Relaxed structures: P63/mmc Ti3AlC2(0001) on Pnma YAlO3(001)

10 cells of Ti3AlC2(0001) on 2 of YAlO3(001), with [1-100] along [100]; the film is strained by −0.1% and −4.0% in the plane and +1.3% along its normal. The learned potential PET-MAD placed the film on the substrate, for up to three pairs of terminations. DFT then relaxed up to 6 Å on each side of the interface, with the rest of the substrate held and the rest of the film rigid, and the same atoms of each slab alone.

The interface (48 Al, 40 C, 84 O, 60 Ti and 28 Y atoms), relaxed in r2SCAN+rVV10:
260
Lattice="5.3082 0 0 0 14.7174 0 0 0 50.4" pbc="T T F"
O 1.717 0.129 7.406
O 1.718 3.551 7.404
O 1.717 7.488 7.406
O 1.718 10.91 7.404
O 0.017 5.519 7.946
O 0.017 12.878 7.946
Y 2.765 1.843 8.241
Y 2.428 5.521 8.212
Y 2.765 9.202 8.241
Y 2.428 12.88 8.212
O 5.098 1.84 8.438
Al 0.158 3.725 8.368
Al 0.158 7.313 8.369
O 5.098 9.199 8.438
Al 0.158 11.084 8.368
Al 0.158 14.672 8.369
O 3.788 3.954 9.331
O 3.788 7.083 9.333
O 3.788 11.312 9.331
O 3.788 14.441 9.333
O 1.081 3.957 9.922
O 1.083 7.078 9.92
O 1.081 11.316 9.922
O 1.083 14.437 9.92
O 2.512 1.839 10.453
O 2.512 9.198 10.453
Y 5.016 5.519 10.799
Y 5.016 12.877 10.799
Al 2.664 0.001 10.885
Y 0.253 1.839 10.94
Al 2.664 3.677 10.886
Al 2.664 7.36 10.885
Y 0.253 9.198 10.94
Al 2.664 11.036 10.886
O 2.791 5.518 11.311
O 2.791 12.877 11.311
O 4.205 0.337 11.957
O 4.205 3.341 11.957
O 4.205 7.696 11.957
O 4.205 10.7 11.957
O 1.565 0.328 12.428
O 1.565 3.35 12.428
O 1.565 7.687 12.428
O 1.565 10.709 12.428
O 0.111 5.519 13.043
O 0.111 12.878 13.043
Y 2.93 1.84 13.411
Y 2.93 9.198 13.411
Al 0 0 13.472
Al 0 3.679 13.472
Y 2.378 5.519 13.533
Al 0 7.359 13.472
Al 0 11.038 13.472
Y 2.378 12.878 13.533
O 5.197 1.84 13.902
O 5.197 9.198 13.902
O 3.752 4.001 14.538
O 3.752 7.037 14.538
O 3.752 11.36 14.538
O 3.752 14.395 14.538
O 1.098 4.001 14.99
O 1.098 7.037 14.99
O 1.098 11.36 14.99
O 1.098 14.395 14.99
O 2.543 1.84 15.627
O 2.543 9.198 15.627
Y 5.032 5.519 15.995
Y 5.032 12.878 15.995
Al 2.654 0 16.056
Y 0.276 1.84 16.117
Al 2.654 3.679 16.056
Al 2.654 7.359 16.056
Y 0.276 9.198 16.117
Al 2.654 11.038 16.056
O 2.765 5.519 16.486
O 2.765 12.878 16.486
O 4.21 0.322 17.122
O 4.21 3.357 17.122
O 4.21 7.681 17.122
O 4.21 10.716 17.122
O 1.556 0.322 17.574
O 1.556 3.357 17.574
O 1.556 7.681 17.574
O 1.556 10.716 17.574
O 0.111 5.519 18.211
O 0.111 12.878 18.211
Al 0 0 18.64
Y 2.93 1.84 18.579
Al 0 3.679 18.64
Al 0 7.359 18.64
Y 2.93 9.198 18.579
Al 0 11.038 18.64
Y 2.378 5.519 18.701
Y 2.378 12.878 18.701
O 5.197 1.84 19.07
O 5.197 9.198 19.07
O 3.749 3.993 19.687
O 3.758 7.062 19.723
O 3.759 11.34 19.738
O 3.744 14.396 19.689
O 1.098 4.002 20.141
O 1.098 14.397 20.145
O 1.09 7.058 20.164
O 1.089 11.345 20.17
O 2.526 1.837 20.773
O 2.552 9.197 20.816
Y 5.034 5.501 21.127
Y 5.025 12.908 21.114
Al 2.646 0.017 21.213
Al 2.651 3.668 21.203
Al 2.645 7.374 21.247
Y 0.25 1.847 21.304
Y 0.239 9.181 21.298
Al 2.626 11.015 21.258
O 2.762 5.537 21.582
O 2.744 12.862 21.607
O 4.205 0.291 22.258
O 4.184 3.378 22.28
O 4.229 7.718 22.408
O 4.133 10.712 22.465
O 1.546 0.326 22.749
O 1.539 3.345 22.715
O 1.514 7.694 22.774
O 1.475 10.63 22.771
O 0.118 5.438 23.299
O 0.116 12.905 23.296
Al 5.308 0.023 23.845
Y 2.905 1.872 23.76
Y 2.499 5.418 23.804
Al 0.057 11.155 23.802
Y 2.551 12.954 23.803
Al 0.025 3.662 23.865
Al 0.051 7.126 23.906
Y 2.92 9.13 23.85
O 5.109 1.853 24.253
O 3.656 14.529 24.822
O 3.734 3.934 24.926
O 3.734 6.996 24.886
O 5.057 9.723 24.906
O 2.628 11.121 25.231
Ti 4.61 2.332 26.457
Ti 2.005 3.752 26.523
Ti 4.58 5.235 26.477
Ti 1.94 6.774 26.543
Ti 4.545 8.176 26.519
Ti 4.399 11.067 26.538
Ti 1.947 0.727 26.561
Ti 1.815 9.719 26.615
Ti 1.816 12.505 26.649
Ti 4.586 14.016 26.562
C 3.707 0.818 27.604
C 1.056 2.27 27.568
C 1.047 5.24 27.583
C 0.981 8.172 27.643
C 3.625 12.586 27.648
C 3.729 3.758 27.654
C 3.684 6.699 27.658
C 3.612 9.626 27.663
C 0.927 11.103 27.698
C 1.012 14.05 27.696
Ti 0.136 0.82 28.922
Ti 2.809 2.283 28.928
Ti 0.162 3.759 28.908
Ti 2.799 5.227 28.92
Ti 0.129 6.689 28.919
Ti 2.767 8.165 28.949
Ti 0.082 9.633 28.958
Ti 2.756 11.108 28.984
Ti 0.088 12.58 28.968
Ti 2.78 14.054 28.954
C 1.899 0.816 30.237
C 4.557 2.286 30.23
C 1.904 3.752 30.232
C 4.554 5.221 30.234
C 1.893 6.692 30.241
C 4.539 8.158 30.245
C 1.88 9.632 30.248
C 1.885 12.585 30.248
C 4.545 14.063 30.244
C 4.532 11.111 30.251
Ti 3.649 0.809 31.336
Ti 0.995 2.281 31.336
Ti 3.649 3.752 31.336
Ti 0.995 5.224 31.336
Ti 3.649 6.696 31.336
Ti 0.995 8.168 31.336
Ti 3.649 9.639 31.336
Ti 0.995 11.111 31.336
Ti 3.649 12.583 31.336
Ti 0.995 14.055 31.336
Al 0.101 0.81 33.632
Al 2.755 2.282 33.632
Al 0.101 3.754 33.632
Al 2.755 5.226 33.632
Al 0.101 6.697 33.632
Al 2.755 8.169 33.632
Al 0.101 9.641 33.632
Al 2.755 11.113 33.632
Al 0.101 12.584 33.632
Al 2.755 14.056 33.632
Ti 3.648 0.812 35.927
Ti 0.994 2.284 35.927
Ti 3.648 3.755 35.927
Ti 0.994 5.227 35.927
Ti 3.648 6.699 35.927
Ti 0.994 8.171 35.927
Ti 3.648 9.642 35.927
Ti 0.994 11.114 35.927
Ti 3.648 12.586 35.927
Ti 0.994 14.057 35.927
C 1.887 0.811 37.033
C 4.541 2.283 37.033
C 1.887 3.755 37.033
C 4.541 5.226 37.033
C 1.887 6.698 37.033
C 4.541 8.17 37.033
C 1.887 9.642 37.033
C 4.541 11.114 37.033
C 1.887 12.585 37.033
C 4.541 14.057 37.033
Ti 0.119 0.813 38.335
Ti 2.773 2.285 38.335
Ti 0.119 3.756 38.335
Ti 2.773 5.228 38.335
Ti 0.119 6.7 38.335
Ti 2.773 8.172 38.335
Ti 0.119 9.643 38.335
Ti 2.773 11.115 38.335
Ti 0.119 12.587 38.335
Ti 2.773 14.059 38.335
C 3.66 0.81 39.629
C 1.006 2.282 39.629
C 3.66 3.753 39.629
C 1.006 5.225 39.629
C 3.66 6.697 39.629
C 1.006 8.169 39.629
C 3.66 9.64 39.629
C 1.006 11.112 39.629
C 3.66 12.584 39.629
C 1.006 14.056 39.629
Ti 1.898 0.811 40.738
Ti 4.552 2.283 40.738
Ti 1.898 3.755 40.738
Ti 4.552 5.226 40.738
Ti 1.898 6.698 40.738
Ti 4.552 8.17 40.738
Ti 1.898 9.642 40.738
Ti 4.552 11.113 40.738
Ti 1.898 12.585 40.738
Ti 4.552 14.057 40.738
Al 0.168 0.809 42.993
Al 2.822 2.28 42.993
Al 0.168 3.752 42.993
Al 2.822 5.224 42.993
Al 0.168 6.696 42.993
Al 2.822 8.168 42.993
Al 0.168 9.639 42.993
Al 2.822 11.111 42.993
Al 0.168 12.583 42.993
Al 2.822 14.055 42.993

The strained slab of P63/mmc Ti3AlC2(0001) alone (20 Al, 40 C and 60 Ti atoms), relaxed in r2SCAN+rVV10:
120
Lattice="5.3082 0 0 0 14.7174 0 0 0 30.24" pbc="T T F"
Ti 1.917 0.809 6.925
Ti 4.571 2.281 6.925
Ti 1.917 3.753 6.925
Ti 4.571 5.224 6.925
Ti 1.917 6.696 6.925
Ti 4.571 8.168 6.925
Ti 1.917 9.64 6.925
Ti 4.571 11.111 6.925
Ti 1.917 12.583 6.925
Ti 4.571 14.055 6.925
C 3.674 0.809 7.983
C 1.019 2.281 7.983
C 3.674 3.752 7.983
C 1.02 5.224 7.983
C 3.674 6.696 7.983
C 1.019 8.168 7.983
C 3.674 9.64 7.983
C 1.02 11.111 7.983
C 3.674 12.583 7.983
C 1.02 14.055 7.983
Ti 0.135 0.809 9.311
Ti 2.789 2.281 9.311
Ti 0.135 3.753 9.311
Ti 2.789 5.224 9.311
Ti 0.135 6.696 9.311
Ti 2.789 8.168 9.311
Ti 0.135 9.64 9.311
Ti 2.789 11.111 9.311
Ti 0.135 12.583 9.311
Ti 2.789 14.055 9.311
C 1.903 0.809 10.602
C 4.557 2.281 10.602
C 1.903 3.753 10.602
C 4.557 5.224 10.602
C 1.903 6.696 10.602
C 4.557 8.168 10.602
C 1.903 9.64 10.602
C 4.557 11.111 10.602
C 1.903 12.583 10.602
C 4.557 14.055 10.602
Ti 3.66 0.809 11.696
Ti 1.006 2.281 11.696
Ti 3.66 3.753 11.696
Ti 1.006 5.224 11.696
Ti 3.66 6.696 11.696
Ti 1.006 8.168 11.696
Ti 3.66 9.64 11.696
Ti 1.006 11.111 11.696
Ti 3.66 12.583 11.696
Ti 1.006 14.055 11.696
Al 0.112 0.811 13.992
Al 2.766 2.282 13.992
Al 0.112 3.754 13.992
Al 2.766 5.226 13.992
Al 0.112 6.698 13.992
Al 2.766 8.169 13.992
Al 0.112 9.641 13.992
Al 2.766 11.113 13.992
Al 0.112 12.585 13.992
Al 2.766 14.056 13.992
Ti 3.66 0.812 16.288
Ti 1.006 2.284 16.288
Ti 3.66 3.755 16.288
Ti 1.006 5.227 16.288
Ti 3.66 6.699 16.288
Ti 1.006 8.171 16.288
Ti 3.66 9.642 16.288
Ti 1.006 11.114 16.288
Ti 3.66 12.586 16.288
Ti 1.006 14.058 16.288
C 1.899 0.811 17.393
C 4.553 2.283 17.393
C 1.899 3.755 17.393
C 4.553 5.227 17.393
C 1.899 6.698 17.393
C 4.553 8.17 17.393
C 1.899 9.642 17.393
C 4.553 11.114 17.393
C 1.899 12.585 17.393
C 4.553 14.057 17.393
Ti 0.13 0.813 18.695
Ti 2.784 2.285 18.695
Ti 0.13 3.756 18.695
Ti 2.784 5.228 18.695
Ti 0.13 6.7 18.695
Ti 2.784 8.172 18.695
Ti 0.13 9.643 18.695
Ti 2.784 11.115 18.695
Ti 0.13 12.587 18.695
Ti 2.784 14.059 18.695
C 3.671 0.81 19.99
C 1.017 2.282 19.99
C 3.671 3.753 19.99
C 1.017 5.225 19.99
C 3.671 6.697 19.99
C 1.017 8.169 19.99
C 3.671 9.64 19.99
C 1.017 11.112 19.99
C 3.671 12.584 19.99
C 1.017 14.056 19.99
Ti 1.909 0.811 21.099
Ti 4.563 2.283 21.099
Ti 1.909 3.755 21.099
Ti 4.563 5.226 21.099
Ti 1.909 6.698 21.099
Ti 4.563 8.17 21.099
Ti 1.909 9.642 21.099
Ti 4.563 11.113 21.099
Ti 1.909 12.585 21.099
Ti 4.563 14.057 21.099
Al 0.18 0.809 23.354
Al 2.834 2.281 23.354
Al 0.18 3.752 23.354
Al 2.834 5.224 23.354
Al 0.18 6.696 23.354
Al 2.834 8.168 23.354
Al 0.18 9.639 23.354
Al 2.834 11.111 23.354
Al 0.18 12.583 23.354
Al 2.834 14.055 23.354

The interface (48 Al, 40 C, 84 O, 60 Ti and 28 Y atoms), relaxed in r2SCAN+rVV10:
260
Lattice="5.3082 0 0 0 14.7174 0 0 0 50.4" pbc="T T F"
O 3.392 0.106 7.307
O 3.392 7.465 7.307
O 1.704 3.605 7.395
O 1.704 10.964 7.395
O 0.145 5.619 7.907
O 0.145 12.978 7.907
Y 2.457 5.644 8.234
Y 2.457 13.003 8.234
Y 2.761 1.975 8.293
Al 4.95 7.308 8.335
Y 2.761 9.334 8.293
Al 4.95 14.667 8.335
Al 0.192 3.791 8.378
Al 0.192 11.149 8.378
O 5.194 1.831 8.501
O 5.194 9.19 8.501
O 3.8 3.99 9.264
O 3.8 11.349 9.264
O 3.868 6.945 9.689
O 1.193 7.127 9.721
O 3.868 14.304 9.689
O 1.193 14.486 9.721
O 1.087 3.94 9.96
O 1.087 11.298 9.96
O 2.57 1.857 10.521
O 2.57 9.215 10.521
Y 0.251 1.824 10.948
Y 5.096 5.529 10.896
Y 0.251 9.183 10.948
Y 5.096 12.888 10.896
Al 2.662 3.687 10.962
Al 2.661 7.352 10.967
Al 2.662 11.046 10.962
Al 2.661 14.711 10.967
O 2.75 5.495 11.41
O 2.75 12.854 11.41
O 4.232 3.365 11.989
O 4.232 10.724 11.989
O 4.185 0.361 12.088
O 4.185 7.72 12.088
O 1.52 0.319 12.432
O 1.52 7.678 12.432
O 1.568 3.343 12.496
O 1.568 10.701 12.496
O 0.111 5.519 13.114
O 0.111 12.878 13.114
Al 0 0 13.544
Y 2.93 1.84 13.483
Al 0 3.679 13.544
Al 0 7.359 13.544
Y 2.93 9.198 13.483
Al 0 11.038 13.544
Y 2.378 5.519 13.604
Y 2.378 12.878 13.604
O 5.197 1.84 13.973
O 5.197 9.198 13.973
O 3.752 4.001 14.61
O 3.752 7.037 14.61
O 3.752 11.36 14.61
O 3.752 14.395 14.61
O 1.098 4.001 15.061
O 1.098 7.037 15.061
O 1.098 11.36 15.061
O 1.098 14.395 15.061
O 2.543 1.84 15.698
O 2.543 9.198 15.698
Al 2.654 0 16.128
Al 2.654 3.679 16.128
Y 5.032 5.519 16.067
Al 2.654 7.359 16.128
Al 2.654 11.038 16.128
Y 5.032 12.878 16.067
Y 0.276 1.84 16.188
Y 0.276 9.198 16.188
O 2.765 5.519 16.557
O 2.765 12.878 16.557
O 4.21 0.322 17.194
O 4.21 3.357 17.194
O 4.21 7.681 17.194
O 4.21 10.716 17.194
O 1.556 0.322 17.645
O 1.556 3.357 17.645
O 1.556 7.681 17.645
O 1.556 10.716 17.645
O 0.111 5.519 18.282
O 0.111 12.878 18.282
Al 0 0 18.712
Y 2.93 1.84 18.651
Al 0 3.679 18.712
Al 0 7.359 18.712
Y 2.93 9.198 18.651
Al 0 11.038 18.712
Y 2.378 5.519 18.773
Y 2.378 12.878 18.773
O 5.197 1.84 19.141
O 5.197 9.198 19.141
O 3.748 3.993 19.788
O 3.752 7.039 19.796
O 3.744 11.34 19.761
O 3.74 14.425 19.758
O 1.088 3.995 20.243
O 1.089 7.029 20.236
O 1.081 11.344 20.214
O 1.079 14.422 20.223
O 2.533 1.845 20.885
O 2.53 9.196 20.855
Y 5.009 12.872 21.169
Al 2.634 0.01 21.272
Al 2.647 3.679 21.3
Y 5.042 5.516 21.283
Al 2.636 7.367 21.304
Al 2.629 11.025 21.275
Y 0.244 1.845 21.372
Y 0.23 9.213 21.373
O 2.731 12.883 21.603
O 2.752 5.514 21.724
O 4.169 0.283 22.392
O 4.207 3.38 22.406
O 4.175 7.663 22.431
O 4.135 10.756 22.397
O 1.549 0.305 22.825
O 1.533 3.36 22.847
O 1.531 7.718 22.799
O 1.52 10.726 22.79
O 0.071 12.862 23.307
O 0.117 5.535 23.505
Y 2.922 1.839 23.81
Y 2.495 12.921 23.804
Y 2.468 5.444 23.939
Al 0.053 7.411 23.893
Y 2.868 9.242 23.86
Al 0.009 11.101 23.888
Al 0.043 14.65 23.882
Al 0.015 3.64 23.986
O 5.054 9.298 24.345
O 5.133 1.733 24.376
O 3.689 3.793 25.029
O 3.839 11.717 25.149
O 1.071 13.871 25.294
O 1.145 7.373 25.379
Ti 4.681 1.707 26.58
Ti 4.598 10.51 26.616
Ti 4.734 13.437 26.614
Ti 2.052 0.211 26.667
Ti 2.077 3.227 26.657
Ti 4.641 4.646 26.668
Ti 4.682 7.585 26.707
Ti 2.042 11.938 26.664
Ti 1.972 6.199 26.791
Ti 1.95 8.985 26.757
C 0.261 0.243 27.719
C 2.958 1.723 27.743
C 0.265 3.172 27.707
C 0.25 11.978 27.724
C 2.922 13.457 27.718
C 2.915 4.649 27.785
C 0.225 6.12 27.809
C 2.892 7.593 27.842
C 0.223 9.049 27.782
C 2.896 10.507 27.777
Ti 3.807 0.231 29.036
Ti 1.158 1.702 29.033
Ti 3.808 3.164 29.059
Ti 1.137 4.632 29.076
Ti 3.793 6.112 29.093
Ti 1.118 7.588 29.121
Ti 3.778 9.068 29.082
Ti 1.127 10.539 29.063
Ti 3.797 12 29.052
Ti 1.142 13.473 29.054
C 2.028 0.227 30.345
C 4.686 1.696 30.35
C 4.681 13.476 30.348
C 2.027 3.166 30.356
C 4.678 4.637 30.367
C 2.019 6.11 30.374
C 4.67 7.588 30.379
C 2.017 9.064 30.377
C 4.677 10.535 30.364
C 2.024 12.007 30.357
Ti 0.265 0.228 31.458
Ti 2.919 1.7 31.458
Ti 0.265 3.172 31.458
Ti 2.919 4.644 31.458
Ti 0.265 6.115 31.458
Ti 2.919 7.587 31.458
Ti 0.265 9.059 31.458
Ti 2.919 10.531 31.458
Ti 0.265 12.002 31.458
Ti 2.919 13.474 31.458
Al 3.813 0.23 33.754
Al 1.159 1.702 33.754
Al 3.813 3.173 33.754
Al 1.159 4.645 33.754
Al 3.813 6.117 33.754
Al 1.159 7.589 33.754
Al 3.813 9.06 33.754
Al 1.159 10.532 33.754
Al 3.813 12.004 33.754
Al 1.159 13.476 33.754
Ti 0.265 0.231 36.05
Ti 2.919 1.703 36.05
Ti 0.265 3.175 36.05
Ti 2.919 4.646 36.05
Ti 0.265 6.118 36.05
Ti 2.919 7.59 36.05
Ti 0.265 9.062 36.05
Ti 2.919 10.533 36.05
Ti 0.265 12.005 36.05
Ti 2.919 13.477 36.05
C 2.026 0.231 37.155
C 4.681 1.702 37.155
C 2.026 3.174 37.155
C 4.681 4.646 37.155
C 2.026 6.118 37.155
C 4.681 7.589 37.155
C 2.026 9.061 37.155
C 4.681 10.533 37.155
C 2.026 12.005 37.155
C 4.681 13.476 37.155
Ti 3.795 0.232 38.457
Ti 1.141 1.704 38.457
Ti 3.795 3.176 38.457
Ti 1.141 4.647 38.457
Ti 3.795 6.119 38.457
Ti 1.141 7.591 38.457
Ti 3.795 9.063 38.457
Ti 1.141 10.534 38.457
Ti 3.795 12.006 38.457
Ti 1.141 13.478 38.457
C 0.254 0.229 39.752
C 2.908 1.701 39.752
C 0.254 3.173 39.752
C 2.908 4.645 39.752
C 0.254 6.116 39.752
C 2.908 7.588 39.752
C 0.254 9.06 39.752
C 2.908 10.531 39.752
C 0.254 12.003 39.752
C 2.908 13.475 39.752
Ti 2.016 0.23 40.861
Ti 4.67 1.702 40.861
Ti 2.016 3.174 40.861
Ti 4.67 4.646 40.861
Ti 2.016 6.117 40.861
Ti 4.67 7.589 40.861
Ti 2.016 9.061 40.861
Ti 4.67 10.533 40.861
Ti 2.016 12.004 40.861
Ti 4.67 13.476 40.861
Al 3.745 0.228 43.116
Al 1.091 1.7 43.116
Al 3.745 3.172 43.116
Al 1.091 4.643 43.116
Al 3.745 6.115 43.116
Al 1.091 7.587 43.116
Al 3.745 9.059 43.116
Al 1.091 10.53 43.116
Al 3.745 12.002 43.116
Al 1.091 13.474 43.116

The interface (48 Al, 40 C, 84 O, 60 Ti and 28 Y atoms), relaxed in r2SCAN+rVV10:
260
Lattice="5.3082 0 0 0 14.7174 0 0 0 50.4" pbc="T T F"
O 1.717 0.129 7.419
O 1.718 3.551 7.417
O 1.717 7.488 7.419
O 1.718 10.91 7.417
O 0.017 5.519 7.958
O 0.017 12.878 7.958
Y 2.428 5.521 8.225
Y 2.428 12.88 8.225
Y 2.765 1.843 8.254
Y 2.765 9.202 8.254
Al 0.158 3.725 8.381
Al 0.158 7.313 8.382
Al 0.158 11.084 8.381
Al 0.158 14.672 8.382
O 5.098 1.84 8.451
O 5.098 9.199 8.451
O 3.788 3.954 9.343
O 3.788 7.083 9.345
O 3.788 11.312 9.343
O 3.788 14.441 9.345
O 1.081 3.957 9.934
O 1.083 7.078 9.933
O 1.081 11.316 9.934
O 1.083 14.437 9.933
O 2.512 1.839 10.466
O 2.512 9.198 10.466
Y 5.016 5.519 10.812
Y 5.016 12.877 10.812
Al 2.664 0.001 10.898
Al 2.664 3.677 10.898
Al 2.664 7.36 10.898
Al 2.664 11.036 10.898
Y 0.253 1.839 10.952
Y 0.253 9.198 10.952
O 2.791 5.518 11.324
O 2.791 12.877 11.324
O 4.205 0.337 11.97
O 4.205 3.341 11.97
O 4.205 7.696 11.97
O 4.205 10.7 11.97
O 1.565 0.328 12.441
O 1.565 3.35 12.441
O 1.565 7.687 12.441
O 1.565 10.709 12.441
O 0.111 5.519 13.056
O 0.111 12.878 13.056
Y 2.93 1.84 13.424
Y 2.93 9.198 13.424
Al 0 0 13.485
Al 0 3.679 13.485
Y 2.378 5.519 13.546
Al 0 7.359 13.485
Al 0 11.038 13.485
Y 2.378 12.878 13.546
O 5.197 1.84 13.914
O 5.197 9.198 13.914
O 3.752 4.001 14.551
O 3.752 7.037 14.551
O 3.752 11.36 14.551
O 3.752 14.395 14.551
O 1.098 4.001 15.003
O 1.098 7.037 15.003
O 1.098 11.36 15.003
O 1.098 14.395 15.003
O 2.543 1.84 15.64
O 2.543 9.198 15.64
Y 5.032 5.519 16.008
Y 5.032 12.878 16.008
Al 2.654 0 16.069
Y 0.276 1.84 16.13
Al 2.654 3.679 16.069
Al 2.654 7.359 16.069
Y 0.276 9.198 16.13
Al 2.654 11.038 16.069
O 2.765 5.519 16.498
O 2.765 12.878 16.498
O 4.21 0.322 17.135
O 4.21 3.357 17.135
O 4.21 7.681 17.135
O 4.21 10.716 17.135
O 1.556 0.322 17.587
O 1.556 3.357 17.587
O 1.556 7.681 17.587
O 1.556 10.716 17.587
O 0.111 5.519 18.224
O 0.111 12.878 18.224
Y 2.93 1.84 18.592
Y 2.93 9.198 18.592
Al 0 0 18.653
Al 0 3.679 18.653
Y 2.378 5.519 18.714
Al 0 7.359 18.653
Al 0 11.038 18.653
Y 2.378 12.878 18.714
O 5.197 1.84 19.082
O 5.197 9.198 19.082
O 3.735 4.006 19.684
O 3.746 7.054 19.712
O 3.746 11.343 19.712
O 3.735 14.391 19.684
O 1.095 4.003 20.17
O 1.091 7.063 20.195
O 1.09 11.334 20.195
O 1.095 14.394 20.17
O 2.537 1.84 20.831
O 2.523 9.198 20.817
Al 2.655 3.701 21.207
Y 5.021 5.536 21.153
Y 5.021 12.861 21.153
Al 2.655 14.696 21.207
Y 0.283 1.84 21.332
Al 2.658 7.398 21.272
Y 0.248 9.198 21.291
Al 2.658 10.999 21.272
O 2.746 5.557 21.632
O 2.746 12.84 21.632
O 4.227 0.227 22.2
O 4.227 3.453 22.2
O 4.224 7.652 22.295
O 4.224 10.744 22.295
O 1.612 0.263 22.779
O 1.612 3.417 22.779
O 1.537 7.732 22.877
O 1.537 10.665 22.877
O 0.18 5.506 23.388
O 0.179 12.89 23.388
Al 5.29 0.016 23.728
Al 5.29 3.664 23.728
Y 2.949 1.84 23.762
Y 2.444 5.461 23.84
Al 5.229 7.328 23.805
Al 5.229 11.069 23.805
Y 2.444 12.936 23.84
O 5.24 1.84 23.895
Y 2.676 9.199 24.183
O 4.976 9.199 24.441
O 3.773 3.801 24.787
O 3.773 14.596 24.787
O 3.772 6.937 24.858
O 3.772 11.46 24.858
Al 5.149 9.199 26.35
Al 3.959 0.249 26.564
Al 1.254 1.841 26.597
Al 3.96 3.431 26.564
Al 1.211 4.561 26.614
Al 4.063 6.465 26.593
Al 1.396 7.228 26.559
Al 1.396 11.169 26.559
Al 4.063 11.933 26.593
Al 1.211 13.837 26.614
Ti 2.318 9.199 28.686
Ti 2.298 0.378 28.838
Ti 4.947 1.84 28.768
Ti 2.298 3.303 28.838
Ti 4.955 4.792 28.799
Ti 2.329 6.215 28.816
Ti 4.994 7.729 28.796
Ti 4.994 10.669 28.796
Ti 2.329 12.182 28.815
Ti 4.955 13.606 28.799
C 0.535 0.37 29.903
C 3.204 1.84 29.908
C 0.535 3.311 29.903
C 3.209 4.772 29.919
C 0.559 6.258 29.902
C 3.213 7.738 29.858
C 0.59 9.199 29.87
C 3.213 10.66 29.858
C 0.559 12.14 29.902
C 3.209 13.626 29.919
Ti 4.095 0.37 31.198
Ti 1.429 1.84 31.201
Ti 4.095 3.311 31.198
Ti 1.433 4.783 31.202
Ti 4.096 6.262 31.195
Ti 1.453 7.732 31.178
Ti 4.096 9.199 31.175
Ti 1.453 10.666 31.178
Ti 4.096 12.136 31.195
Ti 1.433 13.615 31.202
C 2.327 0.369 32.487
C 4.981 1.84 32.487
C 2.327 3.312 32.487
C 4.981 4.784 32.487
C 2.327 6.255 32.487
C 4.981 7.727 32.487
C 2.327 9.199 32.487
C 4.981 10.671 32.487
C 2.327 12.143 32.487
C 4.981 13.614 32.487
Ti 0.566 0.369 33.592
Ti 3.22 1.841 33.592
Ti 0.566 3.312 33.592
Ti 3.22 4.784 33.592
Ti 0.566 6.256 33.592
Ti 3.22 7.728 33.592
Ti 0.566 9.199 33.592
Ti 3.22 10.671 33.592
Ti 0.566 12.143 33.592
Ti 3.22 13.614 33.592
Al 4.118 0.369 35.888
Al 1.464 1.841 35.888
Al 4.118 3.312 35.888
Al 1.464 4.784 35.888
Al 4.118 6.256 35.888
Al 1.464 7.728 35.888
Al 4.118 9.2 35.888
Al 1.464 10.671 35.888
Al 4.118 12.143 35.888
Al 1.464 13.615 35.888
Ti 0.568 0.368 38.183
Ti 3.222 1.84 38.183
Ti 0.568 3.312 38.183
Ti 3.222 4.783 38.183
Ti 0.568 6.255 38.183
Ti 3.222 7.727 38.183
Ti 0.568 9.199 38.183
Ti 3.222 10.67 38.183
Ti 0.568 12.142 38.183
Ti 3.222 13.614 38.183
C 2.329 0.368 39.283
C 4.984 1.84 39.283
C 2.329 3.311 39.283
C 4.984 4.783 39.283
C 2.329 6.255 39.283
C 4.984 7.726 39.283
C 2.329 9.198 39.283
C 4.984 10.67 39.283
C 2.329 12.142 39.283
C 4.984 13.614 39.283
Ti 4.095 0.368 40.577
Ti 1.441 1.839 40.577
Ti 4.095 3.311 40.577
Ti 1.441 4.783 40.577
Ti 4.095 6.255 40.577
Ti 1.441 7.726 40.577
Ti 4.095 9.198 40.577
Ti 1.441 10.67 40.577
Ti 4.095 12.142 40.577
Ti 1.441 13.613 40.577
C 0.55 0.366 41.904
C 3.205 1.838 41.904
C 0.55 3.31 41.904
C 3.205 4.782 41.904
C 0.55 6.253 41.904
C 3.205 7.725 41.904
C 0.55 9.197 41.904
C 3.205 10.668 41.904
C 0.55 12.14 41.904
C 3.205 13.612 41.904
Ti 2.307 0.366 42.994
Ti 4.961 1.838 42.994
Ti 2.307 3.31 42.994
Ti 4.961 4.782 42.994
Ti 2.307 6.253 42.994
Ti 4.961 7.725 42.994
Ti 2.307 9.197 42.994
Ti 4.961 10.668 42.994
Ti 2.307 12.14 42.994
Ti 4.961 13.612 42.994
